Relaxed structures from a DFT study of interstitial H in a stack of monoclinic HfO2(010) between TiN(001) electrodes

They can include metastable forms and reference structures, such as a clean host or a free molecule. Learned potentials proposed many of the starting structures, and made any amorphous part.

A periodic cell (HHf56N60O112Ti60), relaxed in r2SCAN:
289
Lattice="10.59 0 0 3.6134 10.0883 0 0.1023 0.1834 29.9502" pbc="T T T"
Ti 7.378 0.659 0.041
Ti 3.289 1.385 0.017
Ti 5.7 3.171 0.047
N 10.062 4.47 0.012
Ti 8.026 4.887 0.02
N 5.959 5.299 0.025
N 12.42 6.152 0.029
Ti 6.285 7.402 0.023
Ti 8.651 9.093 0.006
N 6.578 9.475 0.021
N 9.413 0.238 0.071
N 5.308 1.083 0.065
Ti 9.701 2.36 0.07
Ti 1.478 4.105 0.062
N 10.712 8.657 0.073
Ti 4.477 9.834 0.068
Ti 12.697 8.244 0.172
N 7.376 0.674 2.138
N 3.266 1.503 2.082
Ti 1.21 1.923 2.095
N 9.745 2.364 2.12
Ti 7.694 2.786 2.129
N 5.638 3.192 2.104
Ti 3.581 3.624 2.069
N 1.523 4.027 2.111
Ti 10.065 4.473 2.12
N 8.006 4.88 2.105
Ti 5.952 5.299 2.111
N 3.896 5.712 2.097
Ti 12.42 6.114 2.145
N 10.371 6.558 2.128
Ti 8.317 6.975 2.119
N 6.271 7.384 2.104
Ti 4.226 7.794 2.107
N 12.736 8.236 2.137
N 8.623 9.071 2.131
Ti 6.585 9.48 2.129
N 4.512 9.907 2.118
Ti 9.426 0.274 2.157
Ti 5.316 1.078 2.153
Ti 10.655 8.652 2.17
N 9.432 0.251 4.239
N 5.322 1.092 4.241
Ti 3.265 1.514 4.214
N 1.214 1.927 4.202
Ti 9.747 2.355 4.225
N 7.689 2.776 4.237
Ti 5.632 3.203 4.199
N 3.581 3.606 4.212
Ti 1.526 4.034 4.216
N 5.949 5.286 4.231
Ti 3.9 5.701 4.243
N 12.429 6.131 4.249
Ti 6.263 7.379 4.243
N 4.206 7.806 4.217
N 6.57 9.49 4.237
Ti 4.513 9.907 4.217
Ti 7.382 0.676 4.265
N 10.059 4.455 4.25
Ti 8.005 4.876 4.251
Ti 10.366 6.554 4.284
N 8.318 6.971 4.252
Ti 12.735 8.235 4.251
N 10.68 8.66 4.269
Ti 8.631 9.06 4.263
Ti 9.448 0.258 6.329
Ti 5.322 1.115 6.326
N 3.267 1.505 6.325
Ti 1.226 1.941 6.292
N 9.746 2.35 6.332
Ti 7.669 2.784 6.342
Ti 3.582 3.591 6.335
N 1.53 4.028 6.341
N 3.892 5.7 6.344
N 6.261 7.376 6.34
Ti 4.211 7.799 6.322
N 12.743 8.238 6.341
N 4.518 9.911 6.32
N 7.383 0.678 6.371
N 5.627 3.19 6.382
Ti 10.059 4.446 6.395
N 7.997 4.866 6.363
Ti 5.942 5.264 6.353
Ti 12.426 6.125 6.368
N 10.376 6.552 6.364
Ti 8.324 6.96 6.397
Ti 10.671 8.66 6.396
N 8.628 9.082 6.358
Ti 6.576 9.486 6.357
Ti 7.392 0.792 8.428
Ti 3.25 1.521 8.397
N 1.224 1.93 8.367
Ti 9.799 2.284 8.388
Ti 1.552 3.984 8.398
Ti 7.929 4.768 8.418
Ti 3.904 5.693 8.408
Ti 10.416 6.535 8.39
Ti 6.194 7.355 8.387
N 4.209 7.806 8.401
Ti 12.819 8.287 8.382
Ti 8.613 9.169 8.378
Ti 4.51 9.926 8.376
N 9.462 0.253 8.475
N 5.327 1.096 8.457
N 7.67 2.776 8.459
N 3.547 3.586 8.46
N 8.347 6.962 8.55
N 6.57 9.461 8.536
Ti 5.569 3.151 8.637
N 10.053 4.435 8.589
N 5.935 5.266 8.554
N 12.438 6.162 8.553
N 10.668 8.683 8.555
O 3.197 1.33 10.443
O 7.72 0.638 10.549
O 9.929 2.249 10.482
O 3.853 5.657 10.495
O 6.383 7.318 10.5
O 4.507 9.89 10.46
O 5.23 3.345 10.613
O 12.104 4.242 10.598
O 7.988 4.921 10.588
O 12.65 8.348 10.561
O 10.442 6.575 10.673
Hf 8.336 6.898 10.724
O 8.579 8.985 10.7
Hf 10.646 8.951 10.726
Hf 10.011 4.147 10.793
Hf 6.415 9.494 10.773
Hf 12.627 6.304 10.877
Hf 9.702 0.33 11.183
Hf 5.708 5.239 11.288
Hf 3.217 3.045 11.395
O 5.3 6.678 12.623
O 1.67 2.71 12.716
O 9.704 4.194 12.811
O 4.144 4.293 12.813
O 8.535 6.812 12.849
O 10.982 8.974 12.775
O 6.292 9.347 12.825
O 9.333 1.382 12.934
O 4.158 1.74 12.884
O 6.769 4.281 12.881
O 12.571 6.146 12.858
O 3.346 9.092 12.872
Hf 4.817 8.059 13.816
Hf 10.733 2.727 13.884
Hf 5.458 3.027 13.869
Hf 9.908 7.809 14.014
Hf 8.237 5.026 14.154
Hf 3.745 0.288 14.257
Hf 2.885 5.166 14.316
Hf 12.718 9.959 14.316
O 5.601 1.163 14.8
O 10.787 1.022 14.981
O 9.974 6.105 14.963
O 4.473 6.265 15.017
O 8.586 8.846 15.133
O 1.502 3.798 15.245
O 6.852 3.779 15.331
O 4.214 3.717 15.373
O 9.444 3.712 15.39
O 11.253 8.74 15.363
O 5.986 8.885 15.358
O 3.334 8.721 15.51
O 7.284 6.278 15.567
O 8.217 1.119 15.73
O 2.829 1.243 15.705
O 12.557 6.203 15.805
Hf 6.444 0.155 16.373
Hf 5.602 5.203 16.373
Hf 10.888 5.084 16.501
Hf 4.73 10.164 16.515
Hf 7.308 7.942 16.825
Hf 2.89 2.933 16.885
Hf 8.209 2.861 16.856
Hf 12.594 7.881 16.922
O 6.409 1.911 17.346
O 1.119 1.844 17.545
O 5.634 6.896 17.522
O 10.873 6.836 17.58
O 8.719 9.299 17.73
O 4.338 4.322 17.851
O 9.666 4.175 17.964
O 1.718 4.282 17.953
O 6.993 4.294 17.951
O 6.096 9.322 17.999
O 11.332 9.301 17.955
O 3.41 9.377 18.005
O 3.862 1.869 18.281
O 8.255 6.846 18.272
O 8.992 1.792 18.413
O 2.979 6.881 18.362
Hf 5.601 2.913 18.95
Hf 4.692 7.927 19.039
Hf 9.895 7.975 18.999
Hf 10.857 2.716 19.183
Hf 8.267 5.128 19.441
Hf 12.552 10.129 19.447
Hf 3.744 0.254 19.522
Hf 2.949 5.142 19.464
O 5.846 1.051 19.756
O 4.681 6.195 20.116
O 9.945 6.245 20.136
O 2.1 1.39 20.216
O 10.242 1.237 20.483
O 4.186 3.73 20.498
O 6.844 3.711 20.476
O 1.492 3.844 20.463
O 3.263 8.781 20.533
O 8.549 8.761 20.491
O 5.911 8.856 20.516
O 11.189 8.91 20.531
O 9.444 3.773 20.599
O 7.281 6.201 20.867
O 12.616 6.256 20.923
H 7.924 1.196 21.029
O 4.131 0.976 21.458
Hf 4.617 10.203 21.53
Hf 6.162 0.238 21.608
Hf 5.611 5.119 21.581
Hf 10.895 5.166 21.57
Hf 2.942 2.599 21.892
Hf 7.279 7.925 21.986
Hf 12.562 7.961 22.045
Hf 8.219 2.905 22.124
O 1.223 1.757 22.696
O 5.569 6.861 22.703
O 6.448 1.851 22.823
O 10.945 6.825 22.794
O 1.777 4.166 23.025
O 13.959 9.359 23.04
O 4.356 4.245 23.058
O 6.988 4.269 23.085
O 9.632 4.331 23.056
O 6.065 9.335 23.082
O 8.676 9.305 23.135
O 11.328 9.346 23.119
O 8.255 6.848 23.413
O 9.269 1.806 23.476
O 2.944 6.928 23.59
O 3.619 1.929 23.803
Hf 4.688 8.092 24.144
Hf 10.919 3.002 24.16
Hf 9.918 7.929 24.163
Hf 5.427 2.905 24.295
Hf 2.954 5.123 24.412
Hf 8.186 5.159 24.586
Hf 7.303 10.096 24.62
Hf 12.586 10.103 24.632
O 11.838 4.71 25.403
O 5.212 1.243 25.533
O 0.836 1.795 25.64
O 9.355 3.759 25.62
O 6.786 3.944 25.596
O 9.629 6.347 25.584
O 4.823 6.617 25.553
O 8.544 8.722 25.621
O 11.143 8.879 25.581
O 5.842 9.094 25.628
O 7.961 1.36 25.744
O 4.14 4.037 25.721
O 3.283 8.861 25.675
Hf 9.999 10.148 26.628
Hf 6.032 5.45 26.911
Hf 10.521 4.854 26.999
Hf 7.914 2.87 27.184
Hf 8.497 7.27 27.229
Hf 4.587 8.151 27.165
Hf 1.15 1.827 27.603
Hf 3.71 3.769 27.749
O 8.13 5.06 27.741
O 3.176 1.836 27.792
O 6.447 7.373 27.774
O 9.873 2.807 27.89
O 5.827 3.517 27.888
O 1.634 4.049 27.872
O 4.122 5.947 27.864
O 10.388 6.633 27.933
O 4.49 9.993 27.95
O 8.913 9.157 28.004
O 7.348 1.086 28.054
N 4.284 7.999 29.804
N 1.286 2.07 29.893
N 7.804 2.977 29.913
N 3.687 3.798 29.882
Ti 3.994 5.99 29.942
Ti 10.497 6.749 29.931
N 8.422 7.155 29.888

A periodic cell (HHf56N60O112Ti60), relaxed in HSE06:
289
Lattice="10.59 0 0 3.6134 10.0883 0 0.1023 0.1834 29.9502" pbc="T T T"
Ti 3.303 1.357 0.047
N 10.063 4.473 0.023
Ti 3.911 5.827 0.017
Ti 10.384 6.565 0.002
Ti 8.657 9.081 0.027
N 9.415 0.23 0.099
Ti 7.376 0.651 0.058
N 5.301 1.075 0.097
Ti 9.681 2.355 0.11
Ti 5.721 3.178 0.092
Ti 1.477 4.122 0.105
Ti 8.036 4.891 0.053
N 5.959 5.298 0.064
N 12.418 6.15 0.055
Ti 6.283 7.39 0.066
N 10.713 8.65 0.103
N 6.581 9.475 0.051
Ti 4.476 9.805 0.101
Ti 12.696 8.238 0.213
N 7.376 0.668 2.144
N 3.269 1.495 2.089
Ti 1.218 1.921 2.118
N 9.748 2.36 2.133
Ti 7.694 2.783 2.14
N 5.639 3.188 2.116
Ti 3.578 3.63 2.085
N 1.525 4.019 2.126
Ti 10.074 4.473 2.123
N 8.008 4.875 2.12
Ti 5.957 5.294 2.136
N 3.899 5.706 2.109
N 10.373 6.553 2.14
Ti 8.318 6.975 2.143
N 6.275 7.376 2.125
Ti 4.233 7.788 2.11
N 8.622 9.065 2.14
N 4.511 9.904 2.131
Ti 9.42 0.273 2.177
Ti 5.314 1.066 2.181
Ti 12.416 6.101 2.163
N 12.734 8.233 2.156
Ti 10.643 8.64 2.188
Ti 6.597 9.464 2.155
N 9.432 0.244 4.232
N 5.323 1.084 4.238
Ti 3.257 1.513 4.223
N 1.213 1.919 4.199
Ti 9.747 2.346 4.212
N 7.692 2.768 4.238
Ti 5.642 3.211 4.179
N 3.584 3.597 4.207
Ti 1.519 4.036 4.196
N 10.061 4.447 4.249
N 5.95 5.279 4.228
N 12.43 6.124 4.247
Ti 6.251 7.359 4.25
N 4.206 7.799 4.221
N 6.569 9.485 4.234
Ti 4.493 9.89 4.221
Ti 7.403 0.677 4.281
Ti 8.01 4.862 4.264
Ti 3.901 5.698 4.258
Ti 10.368 6.538 4.305
N 8.318 6.963 4.253
Ti 12.739 8.23 4.254
N 10.68 8.655 4.264
Ti 8.638 9.04 4.261
Ti 9.447 0.249 6.305
Ti 5.315 1.109 6.29
N 3.265 1.496 6.313
Ti 1.238 1.945 6.259
N 9.746 2.341 6.316
Ti 7.663 2.777 6.327
Ti 3.583 3.583 6.308
N 1.532 4.015 6.323
N 7.997 4.855 6.347
Ti 5.945 5.254 6.333
N 3.89 5.692 6.329
N 10.373 6.543 6.343
N 6.26 7.362 6.326
Ti 4.215 7.78 6.311
N 12.742 8.229 6.326
N 8.627 9.075 6.34
Ti 6.592 9.47 6.337
N 4.521 9.901 6.306
N 7.383 0.666 6.356
N 5.625 3.183 6.366
Ti 10.065 4.443 6.393
Ti 12.414 6.107 6.35
Ti 8.327 6.949 6.38
Ti 10.649 8.643 6.382
N 1.226 1.927 8.337
Ti 10.419 6.519 8.346
Ti 12.844 8.296 8.343
Ti 8.603 9.174 8.342
Ti 4.508 9.923 8.34
N 9.46 0.241 8.447
Ti 7.394 0.799 8.382
N 5.328 1.077 8.423
Ti 3.251 1.523 8.364
Ti 9.814 2.253 8.355
N 7.668 2.764 8.435
N 3.539 3.576 8.427
Ti 1.556 3.95 8.368
Ti 7.908 4.733 8.38
Ti 3.912 5.661 8.369
Ti 6.174 7.349 8.351
N 4.206 7.795 8.381
N 5.932 5.255 8.522
N 12.433 6.152 8.523
N 8.351 6.949 8.521
N 10.662 8.667 8.515
N 6.571 9.447 8.509
Ti 5.551 3.145 8.621
N 10.052 4.42 8.564
O 3.196 1.315 10.408
O 9.925 2.236 10.44
O 4.507 9.883 10.42
O 7.723 0.619 10.505
O 3.853 5.652 10.451
O 6.379 7.304 10.47
O 12.642 8.335 10.524
O 5.21 3.342 10.577
O 12.106 4.22 10.562
O 7.982 4.908 10.558
O 10.435 6.561 10.635
O 8.571 8.965 10.648
Hf 8.331 6.88 10.676
Hf 10.641 8.937 10.672
Hf 6.411 9.478 10.742
Hf 10.005 4.133 10.753
Hf 12.625 6.288 10.829
Hf 9.699 0.319 11.147
Hf 5.687 5.23 11.273
Hf 3.204 3.01 11.395
O 5.263 6.673 12.594
O 1.654 2.692 12.699
O 10.929 8.964 12.723
O 9.686 4.186 12.78
O 4.133 4.268 12.796
O 12.576 6.122 12.811
O 8.521 6.811 12.824
O 3.328 9.106 12.847
O 6.287 9.344 12.803
O 9.332 1.382 12.899
O 4.17 1.717 12.878
O 6.743 4.267 12.88
Hf 4.803 8.064 13.789
Hf 10.708 2.734 13.865
Hf 5.43 3.022 13.883
Hf 9.891 7.823 13.988
Hf 8.221 5.027 14.121
Hf 3.733 0.275 14.26
Hf 2.878 5.168 14.288
Hf 12.712 9.984 14.299
O 5.544 1.183 14.874
O 9.956 6.106 14.909
O 10.732 1.045 14.992
O 4.463 6.268 14.999
O 8.583 8.843 15.146
O 1.474 3.805 15.218
O 6.801 3.779 15.344
O 11.253 8.753 15.319
O 5.982 8.887 15.335
O 4.181 3.736 15.376
O 9.399 3.715 15.359
O 3.331 8.727 15.448
O 7.275 6.26 15.574
O 8.149 1.155 15.701
O 2.794 1.256 15.666
O 12.541 6.191 15.769
Hf 6.463 0.145 16.393
Hf 10.861 5.116 16.442
Hf 5.575 5.211 16.385
Hf 4.718 10.161 16.491
Hf 7.316 7.919 16.822
Hf 2.848 2.919 16.872
Hf 8.134 2.885 16.853
Hf 12.636 7.872 16.894
O 6.411 1.83 17.531
O 1.13 1.851 17.515
O 10.867 6.838 17.539
O 5.626 6.91 17.506
O 8.746 9.313 17.77
O 9.572 4.243 17.887
O 4.293 4.295 17.878
O 11.425 9.238 17.886
O 3.451 9.314 17.933
O 1.642 4.275 17.953
O 6.931 4.301 17.954
O 6.114 9.331 17.959
O 3.791 1.843 18.286
O 8.251 6.881 18.3
O 9.013 1.831 18.359
O 2.962 6.864 18.369
Hf 5.499 2.924 19.021
Hf 10.773 2.867 19.032
Hf 4.672 7.944 19.045
Hf 9.977 7.976 19.004
Hf 3.752 0.142 19.446
Hf 8.231 5.139 19.44
H 6.949 0.266 19.538
Hf 2.936 5.145 19.464
Hf 12.547 10.183 19.454
O 10.734 1.151 20.083
O 4.687 6.2 20.102
O 9.952 6.208 20.116
O 5.267 1.36 20.325
O 1.494 3.759 20.46
O 6.816 3.756 20.478
O 5.958 8.833 20.466
O 8.611 8.858 20.487
O 4.145 3.811 20.573
O 9.439 3.754 20.568
O 11.309 8.601 20.571
O 3.316 8.797 20.564
O 2.741 1.186 20.845
O 7.297 6.219 20.882
O 12.662 6.16 20.987
O 8.296 1.108 21.133
Hf 6.483 0.17 21.468
Hf 1.064 0.161 21.565
Hf 5.617 5.151 21.6
Hf 10.888 5.157 21.575
Hf 2.891 2.835 22.029
Hf 7.325 7.934 21.982
Hf 12.638 7.926 22.037
Hf 8.249 2.858 22.153
O 1.154 1.859 22.71
O 5.605 6.893 22.708
O 6.508 1.804 22.838
O 10.967 6.792 22.806
O 8.737 9.334 23.047
O 1.769 4.232 23.117
O 4.342 4.272 23.115
O 6.957 4.265 23.12
O 9.628 4.33 23.053
O 6.121 9.345 23.06
O 11.403 9.281 23.142
O 3.436 9.389 23.066
O 8.271 6.868 23.426
O 3.77 1.827 23.574
O 9.292 1.843 23.625
O 2.996 6.947 23.617
Hf 9.954 7.932 24.143
Hf 4.719 8.11 24.144
Hf 5.496 2.892 24.249
Hf 10.904 3.041 24.232
Hf 3.01 5.195 24.536
Hf 8.188 5.171 24.604
Hf 7.376 10.074 24.581
Hf 12.597 10.099 24.647
O 5.193 1.252 25.527
O 11.881 4.817 25.489
O 6.814 3.921 25.621
O 9.626 6.361 25.601
O 4.765 6.601 25.566
O 8.574 8.737 25.599
O 11.143 8.89 25.593
O 5.882 9.076 25.61
O 0.98 1.902 25.694
O 9.382 3.791 25.663
O 3.315 8.893 25.692
O 7.959 1.343 25.802
O 4.162 3.998 25.755
Hf 9.995 10.159 26.636
Hf 6.037 5.436 26.916
Hf 10.54 4.873 27.044
Hf 7.919 2.869 27.226
Hf 8.495 7.269 27.221
Hf 4.621 8.175 27.165
Hf 1.166 1.843 27.672
Hf 3.724 3.763 27.797
O 8.125 5.066 27.771
O 6.45 7.363 27.785
O 3.195 1.833 27.885
O 9.879 2.799 27.924
O 5.838 3.527 27.927
O 1.644 4.041 27.924
O 4.141 5.928 27.897
O 10.373 6.649 27.967
O 8.913 9.146 28.015
O 4.514 9.993 27.979
O 7.321 1.088 28.093
N 4.282 7.996 29.826
N 1.289 2.064 29.936
N 7.808 2.973 29.932
N 3.692 3.798 29.92
N 8.426 7.15 29.929
